Relaxed surfaces of Zr4CN3 (Cmmm)

Miller indices refer to the conventional cell with roughly a = 9.2 Å, b = 6.5 Å, c = 3.3 Å. A slab's termination, or an adsorbate's site, needn't be the most stable one. Unless it was free, the lattice is the bulk crystal's, which may come from another functional.

A (021) slab (5 C, 15 N and 20 Zr atoms), relaxed in r2SCAN:
40
Lattice="6.5335 0 0 -0.0103 6.5335 0 0 0 24.2584" pbc="T T F"
N 1.626 1.629 7.478
N 4.919 1.625 7.524
N 1.618 4.922 7.524
C 4.908 4.915 7.459
Zr 0 0 7.617
Zr 3.27 3.275 7.6
Zr 6.526 3.281 7.631
Zr 3.27 6.531 7.631
N 0.005 0.005 9.759
N 3.274 0.006 9.81
Zr 1.657 1.659 9.847
Zr 4.876 1.669 9.838
N 0 3.274 9.81
C 3.268 3.273 9.804
Zr 1.661 4.879 9.838
Zr 4.878 4.886 9.837
Zr 3.261 0.021 12.129
C 1.638 1.641 12.129
N 4.905 1.641 12.129
Zr 0.016 3.261 12.129
Zr 3.262 3.267 12.096
N 1.633 4.908 12.129
N 4.9 4.908 12.129
Zr 0.015 0.015 12.162
N 3.276 0.008 14.449
Zr 1.62 1.623 14.411
Zr 4.934 1.613 14.42
N 0.003 3.276 14.449
Zr 1.605 4.937 14.42
Zr 4.922 4.93 14.421
C 0.009 0.009 14.454
N 3.272 3.277 14.5
Zr 3.284 0.001 16.627
Zr -0.004 3.284 16.627
Zr 3.277 3.282 16.641
Zr 0.007 0.007 16.658
N 4.891 1.657 16.735
N 1.649 4.894 16.735
N 1.651 1.653 16.78
C 4.892 4.9 16.799

A (100) slab (3 C, 9 N and 12 Zr atoms), relaxed in r2SCAN with the first 8 atoms held:
24
Lattice="3.2616 0 0 0 6.5334 0 0 0 26.5823" pbc="T T F"
N 1.631 1.633 12.147
Zr 0 3.267 12.124
N 1.631 4.9 12.147
Zr 0 0 12.171
C 0 0 14.459
Zr 1.631 1.615 14.459
N 0 3.267 14.459
Zr 1.631 4.918 14.459
N 1.631 1.609 7.509
N 1.631 4.925 7.509
Zr 0 3.267 7.635
Zr 0 0 7.659
N 0 0 9.783
C 0 3.267 9.818
Zr 1.631 1.669 9.866
Zr 1.631 4.865 9.866
Zr 0 0 16.736
N 1.631 1.635 16.801
Zr 0 3.267 16.75
N 1.631 4.898 16.801
Zr 1.631 1.641 18.971
Zr 1.631 4.892 18.971
N 0 0 19.072
C 0 3.267 19.095

A (131) slab (12 C, 36 N and 48 Zr atoms), relaxed in r2SCAN:
96
Lattice="6.5335 0 0 -3.2359 16.9685 0 0 0 25.6644" pbc="T T F"
N -1.616 15.692 7.71
N 1.677 15.707 7.728
Zr 1.637 5.817 8.046
Zr 0.033 14.468 7.996
Zr 3.292 14.474 8.018
Zr 4.921 5.828 8.114
N 0.005 4.386 8.418
C 3.283 4.38 8.375
C 1.66 12.763 8.429
N -1.607 12.778 8.505
Zr 1.647 2.854 8.992
Zr 4.905 2.851 8.982
Zr 0.035 11.337 8.967
Zr 3.289 11.342 8.96
N -0.001 1.312 9.296
N 3.28 1.305 9.302
N -1.621 9.773 9.298
N 1.665 9.777 9.326
Zr 1.649 16.709 9.54
Zr -1.586 16.708 9.552
Zr 0.024 8.234 9.717
Zr 3.272 8.237 9.72
C 1.651 6.598 10.104
N 4.916 6.585 10.135
C 0.033 15.082 10.132
N 3.296 15.069 10.126
Zr 3.264 5.058 10.644
Zr 1.65 13.52 10.648
Zr 0.036 5.057 10.657
Zr -1.586 13.528 10.661
N 4.91 3.431 11.032
N 0.029 11.945 11.045
N 3.292 11.936 11.016
N 1.644 3.435 11.062
Zr 0.016 1.847 11.543
Zr 3.26 1.855 11.551
Zr -1.601 10.365 11.553
Zr 1.644 10.354 11.562
C 1.64 0.3 11.886
N 4.905 0.303 11.875
C 0.021 8.773 11.883
N 3.287 8.771 11.882
Zr 1.645 7.215 12.334
Zr 4.929 7.217 12.341
Zr 0.026 15.743 12.362
Zr 3.314 15.745 12.392
N -1.601 14.137 12.804
N 1.664 14.139 12.8
N 0.014 5.638 12.861
N 3.283 5.636 12.865
Zr 1.632 4.03 13.272
Zr 4.92 4.032 13.303
Zr 0.017 12.558 13.324
Zr 3.302 12.56 13.33
C 0.008 2.507 13.778
N 3.277 2.504 13.79
C -1.609 11.002 13.782
N 1.659 11.004 13.782
Zr 1.632 0.96 14.121
Zr 4.922 0.951 14.113
Zr 0.014 9.41 14.111
Zr 3.302 9.421 14.103
N 1.654 7.839 14.649
N 4.917 7.83 14.619
N 0.036 16.344 14.632
N 3.302 16.34 14.603
Zr -0.001 6.247 15.003
Zr 3.296 6.255 15.016
Zr -1.623 14.718 15.008
Zr 1.683 14.717 15.02
N 1.651 4.706 15.539
C 4.913 4.693 15.533
N 0.031 13.19 15.529
C 3.295 13.177 15.56
Zr -1.612 11.541 15.947
Zr 1.674 11.538 15.944
Zr -0.001 3.067 16.113
Zr 3.297 3.066 16.124
N 3.281 9.998 16.338
N 1.65 1.495 16.368
N 4.902 1.502 16.362
N 0.034 10.002 16.366
Zr 1.658 8.433 16.704
Zr 4.911 8.438 16.698
Zr 0.041 16.924 16.682
Zr 3.299 16.921 16.672
N 0.02 6.997 17.16
C 3.286 7.012 17.235
N -1.592 15.389 17.246
C 1.663 15.395 17.289
Zr 1.655 5.301 17.646
Zr 0.025 13.947 17.55
Zr 3.309 13.958 17.618
Zr 4.913 5.307 17.668
N 3.269 4.068 17.936
N 0.029 4.083 17.954

A (131) slab (6 C, 18 N and 24 Zr atoms), relaxed in r2SCAN with the first 18 atoms held:
48
Lattice="6.5335 0 0 -1.6179 8.4843 0 0 0 25.6644" pbc="T T F"
N 0.005 1.251 11.055
N 3.272 1.251 11.055
Zr 3.268 8.147 11.504
Zr 0.027 8.158 11.514
C 1.649 6.592 11.944
N 4.915 6.592 11.944
Zr 0.029 5.036 12.383
Zr 3.27 5.025 12.373
N 1.644 3.448 12.832
N 4.91 3.448 12.832
Zr 0.017 1.871 13.292
Zr 3.258 1.86 13.281
C 1.638 0.305 13.721
N 4.905 0.305 13.721
Zr 1.642 7.222 14.15
Zr 4.935 7.233 14.161
N 0.015 5.645 14.61
N 3.282 5.645 14.61
N 1.619 5.015 7.655
Zr 3.189 3.701 8.031
Zr 0.085 3.711 8.087
C 4.908 2.139 8.358
N 1.63 2.18 8.452
Zr -0.018 0.661 8.962
Zr 3.294 0.656 8.965
N -0.006 7.585 9.288
N 3.302 7.579 9.287
Zr 1.663 6.016 9.551
Zr 4.897 6.061 9.757
N 0.017 4.403 10.143
C 3.28 4.412 10.127
Zr 4.89 2.851 10.639
Zr 1.666 2.852 10.657
Zr 1.623 4.043 15.027
Zr 4.931 4.047 15.02
C 0.009 2.48 15.543
N 3.288 2.487 15.532
Zr 1.639 0.85 15.917
Zr 4.933 0.89 16.15
N 1.656 7.8 16.373
N 4.92 7.796 16.353
Zr 0.028 6.23 16.704
Zr 3.267 6.228 16.696
N 1.648 4.751 17.25
C 4.908 4.742 17.269
Zr -0.053 3.191 17.645
Zr 3.346 3.192 17.602
N 4.887 1.881 17.995
